Relaxed point defects in Fe3Ir5 (Cmmm)

Each is one defect in a periodic cell, named by the atoms that it adds and removes. Nearby atoms may have rearranged, and its site needn't be the most stable one. Unless it was free, the lattice is the bulk crystal's, which may come from another functional.

Cu in place of one Fe atom (CuFe23Ir40, net moment 3.1 μB), relaxed in r2SCAN:
64
Lattice="7.2291 0.0009 7.7137 -7.2291 7.7913 0.0009 -14.4583 15.5844 15.4293" pbc="T T T"
Ir -1.885 3.895 1.931
Ir -5.478 7.794 1.932
Fe -7.226 7.79 3.846
Ir 1.805 1.951 3.855
Fe -3.605 3.899 3.859
Ir -5.419 5.845 3.856
Ir -9.027 9.742 3.856
Fe 3.608 1.861 5.777
Fe 0.004 5.79 5.809
Fe -3.62 5.937 5.795
Ir -5.516 7.795 5.785
Fe -7.225 9.838 5.793
Ir -9.113 11.692 5.787
Ir 5.393 1.961 7.715
Ir 0.004 3.911 7.719
Ir -1.836 5.836 7.716
Fe -7.225 7.796 7.717
Ir -3.624 7.793 7.715
Ir -9.023 9.744 7.716
Ir -5.426 9.744 7.716
Fe -10.84 11.691 7.716
Ir 1.897 3.901 9.646
Fe 0.004 5.771 9.618
Ir -1.743 7.794 9.646
Fe -3.62 9.652 9.637
Ir -9.118 11.693 9.647
Ir -12.744 15.585 9.648
Fe -7.226 9.837 9.656
Fe -10.85 13.728 9.655
Ir -3.611 7.794 11.573
Ir -5.418 9.744 11.576
Fe -10.846 11.691 11.574
Ir -7.225 11.69 11.573
Ir -9.032 13.637 11.57
Fe -14.455 15.591 11.586
Ir -16.262 17.536 11.578
Ir -1.706 7.796 13.498
Fe -3.601 9.654 13.492
Ir -5.334 11.689 13.5
Fe -7.226 13.545 13.492
Fe -10.83 13.729 13.509
Ir -12.708 15.586 13.501
Fe -14.454 17.61 13.529
Ir -16.346 19.48 13.501
Ir -9.023 13.638 15.43
Ir -5.427 13.637 15.43
Cu -14.454 15.587 15.431
Ir -10.828 15.586 15.43
Ir -12.613 17.545 15.431
Fe -18.069 19.482 15.431
Ir -14.454 19.469 15.429
Ir -19.843 21.42 15.431
Fe -14.454 17.59 17.338
Ir -5.336 11.688 17.36
Fe -7.225 13.544 17.354
Ir -8.935 15.585 17.362
Fe -10.83 17.445 17.353
Fe -18.059 21.519 17.37
Ir -5.425 13.639 19.29
Ir -10.84 15.587 19.288
Ir -14.454 19.482 19.287
Ir -16.256 21.43 19.291
Ir -8.971 15.588 21.215
Ir -12.566 19.486 21.215

Cu in place of one Ir atom (CuFe24Ir39, net moment 0.2 μB), relaxed in r2SCAN:
64
Lattice="7.2291 0.0009 7.7137 -7.2291 7.7913 0.0009 -14.4583 15.5844 15.4293" pbc="T T T"
Ir -1.9 3.896 1.931
Ir -5.504 7.795 1.933
Fe -3.615 3.896 3.857
Ir -0.004 3.896 3.857
Ir -5.417 5.843 3.861
Ir -1.812 5.843 3.861
Fe -7.229 7.792 3.858
Fe 3.615 1.854 5.78
Fe 0.007 5.755 5.78
Fe -3.615 5.939 5.797
Ir -5.511 7.792 5.789
Fe -7.236 9.83 5.796
Ir -9.129 11.688 5.784
Ir 0 3.897 7.714
Ir -1.805 5.845 7.716
Ir -3.615 7.792 7.715
Ir -5.424 9.739 7.713
Fe -10.844 11.687 7.719
Ir 1.9 3.897 9.645
Fe 0.007 5.754 9.633
Ir -1.718 7.792 9.64
Fe -3.615 9.645 9.632
Fe -7.236 9.829 9.649
Ir -9.125 11.689 9.647
Fe -10.844 13.73 9.649
Ir -12.74 15.583 9.641
Ir -5.417 9.742 11.568
Ir -1.812 9.742 11.568
Fe -10.844 11.688 11.572
Ir -7.225 11.688 11.572
Ir -12.645 13.63 11.571
Ir -9.042 13.63 11.571
Fe -14.458 15.584 11.572
Ir -10.844 15.581 11.575
Ir -16.271 17.538 11.574
Ir -1.725 7.789 13.497
Fe -3.615 9.647 13.483
Ir -5.329 11.689 13.498
Fe -7.236 13.547 13.495
Fe -10.844 13.733 13.508
Ir -12.733 15.581 13.498
Fe -14.451 17.623 13.511
Ir -16.354 19.479 13.498
Ir -1.82 9.736 15.43
Ir -7.229 11.689 15.429
Ir -9.05 13.641 15.428
Ir -5.424 13.637 15.431
Fe -14.443 15.584 15.429
Cu -10.844 15.584 15.429
Fe -7.244 15.584 15.429
Ir -16.264 17.532 15.428
Ir -12.638 17.527 15.431
Fe -18.073 19.481 15.426
Ir -19.867 21.433 15.429
Fe -7.236 13.546 17.348
Ir -5.333 11.69 17.36
Ir -8.954 15.588 17.361
Fe -10.844 17.436 17.351
Fe -14.452 17.622 17.364
Fe -18.073 21.522 17.376
Ir -10.844 15.588 19.283
Ir -12.645 17.539 19.288
Ir -8.947 15.585 21.217
Ir -12.562 19.48 21.212

One Fe vacancy (Fe23Ir40, net moment 3.2 μB), relaxed in r2SCAN:
63
Lattice="7.2291 0.0009 7.7137 -7.2291 7.7913 0.0009 -14.4583 15.5844 15.4293" pbc="T T T"
Fe -3.615 3.896 0
Ir -1.885 3.894 1.932
Ir -5.486 7.79 1.904
Ir 3.615 0 3.857
Ir 1.798 1.948 3.85
Fe -3.607 3.896 3.857
Ir 0 3.896 3.857
Ir -9.027 9.74 3.851
Fe 3.603 1.861 5.777
Fe 0 5.813 5.832
Fe -3.625 5.933 5.794
Ir -5.526 7.793 5.778
Fe -7.229 9.835 5.789
Ir -9.114 11.69 5.783
Ir 5.389 1.949 7.714
Ir 0 3.928 7.717
Ir -1.84 5.844 7.714
Fe -7.229 7.792 7.715
Ir -3.628 7.792 7.715
Ir -9.021 9.743 7.715
Ir -5.437 9.743 7.715
Fe -10.844 11.688 7.715
Ir 1.891 3.897 9.646
Fe 0 5.783 9.598
Ir -1.743 7.791 9.617
Fe -3.625 9.651 9.636
Ir -9.12 11.689 9.647
Fe -7.229 9.836 9.656
Fe -10.856 13.723 9.652
Ir -12.755 15.583 9.652
Fe 0 7.788 11.54
Ir 1.804 5.843 11.563
Ir -3.615 7.793 11.572
Ir -5.425 9.743 11.58
Ir -7.229 11.688 11.572
Ir -9.034 13.634 11.564
Fe -14.458 15.589 11.604
Ir -16.263 17.534 11.581
Ir -1.703 7.794 13.492
Fe -3.603 9.654 13.492
Ir -5.338 11.688 13.497
Fe -7.229 13.541 13.488
Fe -10.833 13.725 13.508
Ir -12.715 15.586 13.527
Fe -14.458 17.594 13.546
Ir -16.349 19.479 13.498
Ir -9.021 13.634 15.429
Ir -5.437 13.634 15.429
Ir -10.83 15.584 15.429
Ir -12.618 17.532 15.43
Ir -14.458 19.449 15.427
Ir -19.848 21.428 15.43
Fe -14.458 17.564 17.312
Ir -5.344 11.687 17.361
Fe -7.229 13.542 17.355
Ir -8.932 15.584 17.366
Fe -10.833 17.444 17.35
Fe -18.061 21.515 17.367
Ir -5.431 13.637 19.293
Fe -10.852 19.481 19.287
Ir -16.256 21.428 19.294
Ir -8.972 15.587 21.24
Ir -12.573 19.483 21.212

One Ir vacancy (Fe24Ir39, net moment 0.5 μB), relaxed in r2SCAN:
63
Lattice="7.2291 0.0009 7.7137 -7.2291 7.7913 0.0009 -14.4583 15.5844 15.4293" pbc="T T T"
Fe 0 0 0
Ir -1.905 3.904 1.93
Ir -5.52 7.795 1.925
Fe -3.615 3.896 3.857
Ir -0.004 3.896 3.857
Ir -5.413 5.841 3.857
Ir -1.816 5.841 3.857
Fe -7.229 7.792 3.858
Fe 3.615 1.857 5.781
Fe -0.001 5.753 5.775
Fe -3.615 5.937 5.794
Ir -5.5 7.792 5.783
Fe -7.226 9.832 5.792
Ir -9.134 11.68 5.785
Ir 5.415 1.954 7.713
Ir 0 3.897 7.714
Ir -1.814 5.839 7.716
Fe -7.229 7.792 7.715
Ir -3.615 7.792 7.715
Ir -5.415 9.745 7.714
Ir -12.644 13.631 7.717
Ir 1.905 3.905 9.644
Fe -0.004 5.753 9.637
Ir -1.729 7.792 9.646
Fe -3.615 9.648 9.636
Ir -9.13 11.681 9.646
Fe -10.844 13.727 9.648
Ir -12.73 15.583 9.647
Fe -7.228 9.832 9.654
Ir -5.413 9.743 11.572
Ir -1.816 9.743 11.572
Fe -10.844 11.688 11.572
Ir -7.225 11.688 11.572
Ir -12.638 13.626 11.575
Ir -9.049 13.626 11.575
Fe -14.458 15.584 11.572
Ir -10.844 15.582 11.609
Ir -1.709 7.789 13.504
Fe -3.615 9.607 13.52
Ir -5.324 11.68 13.499
Fe -7.228 13.545 13.49
Ir -12.749 15.58 13.505
Fe -14.462 17.624 13.507
Ir -16.359 19.487 13.499
Fe -10.844 13.78 13.556
Ir -1.802 9.713 15.429
Ir -7.229 11.689 15.429
Fe -3.615 11.66 15.431
Ir -9.031 13.664 15.429
Ir -12.656 17.504 15.43
Fe -18.073 19.509 15.427
Ir -19.885 21.456 15.43
Fe -10.844 17.389 17.302
Fe -18.073 21.562 17.338
Ir -5.328 11.682 17.36
Fe -7.226 13.545 17.352
Ir -8.938 15.588 17.354
Fe -14.46 17.624 17.369
Ir -10.844 15.587 19.25
Ir -12.638 17.542 19.284
Ir -9.049 17.542 19.284
Ir -8.958 15.586 21.212
Ir -12.558 19.488 21.213
